Relaxed surfaces of Cd3V2O8 (P21)

Miller indices refer to the conventional cell with roughly a = 5.4 Å, b = 9.8 Å, c = 6.9 Å, beta = 91.0°. A slab's termination, or an adsorbate's site, needn't be the most stable one. Unless it was free, the lattice is the bulk crystal's, which may come from another functional.

A (001) slab (24 Cd, 64 O and 16 V atoms), relaxed in r2SCAN with the first 40 atoms held:
104
Lattice="9.852 0 0 0 10.7101 0 0 0 28.3655" pbc="T T F"
O 6.977 3.908 12.344
O 6.977 9.264 12.344
V 5.266 3.954 12.379
O 9.615 5.296 12.447
V 5.266 9.309 12.379
O 9.615 10.651 12.447
O 4.689 0.193 12.455
V 0.34 1.535 12.523
O 4.689 5.548 12.455
V 0.34 6.89 12.523
O 2.051 1.581 12.558
O 2.051 6.936 12.558
O 4.789 3.123 13.818
O 4.789 8.478 13.818
O 9.622 2.292 13.965
O 9.622 7.647 13.965
Cd 8.398 4.214 14.059
Cd 8.398 9.569 14.059
Cd 3.502 1.382 14.183
Cd 3.502 6.737 14.183
O 7.198 0.785 14.358
O 7.198 6.14 14.358
O 2.782 4.771 14.871
O 2.782 10.126 14.871
V 6.71 1.508 15.75
V 6.71 6.863 15.75
O 7.072 3.25 15.763
Cd 4.945 4.146 15.788
O 0.078 4.603 15.801
O 7.072 8.606 15.763
Cd 4.945 9.501 15.788
O 0.078 9.958 15.801
O 5.004 1.02 16.004
Cd 0.018 1.478 16.018
O 2.146 2.373 16.042
O 5.004 6.375 16.004
Cd 0.018 6.833 16.018
O 2.146 7.728 16.042
V 1.784 4.115 16.055
V 1.784 9.47 16.055
O 6.41 1.216 7.233
O 6.816 6.447 7.235
Cd 4.178 1.333 7.436
O 3.879 3.491 7.494
O 1.05 3.957 7.512
O 3.686 9.999 7.824
O 0.85 9.872 7.957
V 2.354 3.727 8.425
V 6.88 1.334 8.839
V 7.107 6.644 8.795
V 2.237 9.448 8.751
Cd 5.34 4.108 8.954
Cd 5.365 9.252 8.966
O 2.279 2.121 9.144
O 2.373 7.739 9.06
O 7.271 8.356 9.142
Cd 0.428 1.07 9.24
O 7.18 2.982 9.228
Cd 0.682 6.456 9.221
O 8.263 0.376 9.268
O 8.566 5.717 9.256
O 5.471 0.734 9.644
O 2.427 5.01 9.59
O 5.68 6.084 9.649
O 2.171 10.299 10.207
Cd 8.478 9.433 10.738
Cd 8.473 4.128 10.751
Cd 3.62 6.583 10.76
Cd 3.544 1.26 10.881
O 4.627 3.244 10.96
O 4.643 8.565 10.965
O 9.699 2.336 11.081
O 9.737 7.688 11.075
O 7.727 0.854 16.921
O 7.708 6.217 16.944
O 2.261 4.862 17.445
O 2.368 10.176 17.412
Cd 8.232 4.167 17.467
Cd 8.38 9.448 17.518
Cd 3.442 6.812 17.704
O 4.757 3.379 17.819
Cd 3.521 1.498 17.858
O 4.845 8.695 17.904
O 9.733 2.681 18
O 9.726 7.717 18.071
O 0.049 0 18.739
O 5.027 0.484 19.085
V 0.412 1.572 19.238
V 5.314 4.146 19.297
O 7.089 4.072 19.324
O 4.78 5.823 19.273
V 5.424 9.613 19.281
O 7.178 9.501 19.362
O 2.028 1.776 19.458
O 2.121 7.178 19.592
V 0.391 7.242 19.661
O 9.65 5.698 20.082
Cd 8.825 3.845 20.541
O 4.743 3.434 20.605
Cd 8.745 10.235 20.631
Cd 3.963 7.191 20.665
O 9.328 1.778 20.761
O 9.754 8.365 20.825
O 4.813 9.057 20.791

A (021) slab (18 Cd, 48 O and 12 V atoms), relaxed in r2SCAN with the first 33 atoms held:
78
Lattice="5.3551 0 0 -0.268 16.9604 0 0 0 26.528" pbc="T T F"
Cd 1.344 2.779 11.095
O 0.752 11.304 11.055
O 4.469 2.989 11.172
Cd 3.878 11.446 11.229
Cd 4.107 0.634 11.337
Cd 1.141 8.996 11.29
O 1.447 6.775 11.45
O 3.641 15.43 11.574
O 0.718 0.776 12.323
O 4.57 8.543 12.44
O 2.158 4.305 12.49
O 2.855 12.959 12.499
V 1.401 5.81 12.863
V 3.686 14.407 12.947
Cd 1.114 11.914 13.335
Cd 4.08 3.517 13.432
O 5.162 5.536 13.377
O 2.105 9.613 13.359
O -0.075 14.01 13.373
O 3.116 1.36 13.521
O 4.503 10.936 13.521
V 3.847 9.392 13.646
V 1.374 1.16 13.823
O 2.232 6.704 14.087
O 0.651 2.577 14.234
O 2.929 15.249 14.248
Cd 1.21 8.397 15.105
O 0.618 16.923 15.065
Cd 4.012 0.104 15.238
O 4.335 8.608 15.182
Cd 3.973 6.253 15.347
Cd 1.007 14.615 15.299
O 1.313 12.394 15.459
O 1.558 0.884 7.289
O 3.817 9.479 7.353
Cd 1.42 2.842 7.881
Cd 3.764 11.429 7.959
O 4.663 3.123 8.338
O 0.54 11.836 8.277
O 3.003 7.213 8.582
O 2.13 15.591 8.585
V 1.587 0.074 8.81
V 3.828 8.639 8.857
Cd 1.229 6.361 9.328
O 0.093 8.337 9.342
O 2.237 4.144 9.374
O 5.075 16.803 9.38
O 2.941 12.705 9.461
Cd 3.932 14.879 9.465
V 4.007 3.883 9.678
V 1.17 12.414 9.712
O 4.744 5.332 9.791
O 2.385 1.181 9.95
O 3.079 9.705 10.063
O 0.372 13.798 10.072
O 3.708 4.133 15.589
O 2.877 1.577 16.423
O 0.465 6.69 16.545
O 2.023 9.845 16.526
O 4.474 14.306 16.582
V 3.771 2.998 16.916
V 1.218 11.361 16.85
O -0.017 2.539 17.217
O 4.959 11.09 17.169
Cd 1.166 0.656 17.303
Cd 3.931 9.203 17.443
O 1.882 15.343 17.48
O 4.302 16.737 17.614
V 3.647 15.176 17.766
O 2.887 7.222 17.953
V 1.104 7.086 18.102
O 1.884 12.182 18.195
O 3.117 3.708 18.317
O 0.347 8.49 18.575
Cd 0.609 13.762 18.599
Cd 3.972 5.529 18.814
O 0.66 5.878 19.213
O 4.115 14.543 19.279

A (100) slab (12 Cd, 32 O and 8 V atoms), relaxed in r2SCAN with the first 24 atoms held:
52
Lattice="6.9041 0 0 0 9.852 0 0 0 26.1513" pbc="T T F"
O 5.858 7.07 11.096
O 1.532 7.58 11.08
O 6.786 9.774 11.282
Cd 5.036 1.454 11.638
Cd 1.695 1.424 11.68
Cd 6.763 4.908 11.74
V 0.126 8.068 11.776
O 3.315 2.875 11.91
V 3.352 4.586 11.865
O 6.721 2.781 12.634
O 1.896 5.156 12.594
O 4.774 5.063 12.723
O 2.026 0.137 13.428
O 0.079 7.707 13.517
O 4.905 0.23 13.558
O 3.485 7.801 14.241
V 3.448 9.512 14.286
V 6.674 3.142 14.376
Cd 0.037 9.834 14.412
Cd 1.764 6.38 14.513
Cd 5.105 6.35 14.472
O 0.014 4.848 14.869
O 0.942 2.144 15.055
O 5.268 2.654 15.072
O 6.465 2.672 7.691
O 2.142 0.015 8.172
O 5.024 0.09 8.312
Cd 0.166 0.642 8.523
O 3.629 7.633 8.775
O 0.191 5.304 8.898
V 3.57 9.425 8.984
V 6.876 3.482 9.073
Cd 5.113 6.172 9.254
Cd 1.913 6.474 9.252
O 1.215 2.582 9.799
O 5.616 3.434 10.213
O 3.392 5.142 10.239
O 3.481 0.182 10.576
O 3.319 5.108 15.575
O 3.408 0.216 15.913
O 1.184 8.36 15.938
O 5.585 7.508 16.353
Cd 1.687 1.246 16.897
Cd 4.887 1.548 16.899
V 6.828 8.408 17.078
V 3.23 4.499 17.167
O 6.609 0.378 17.254
O 3.171 2.707 17.376
Cd 6.634 5.568 17.628
O 1.776 5.016 17.84
O 4.659 4.941 17.979
O 0.335 7.598 18.461
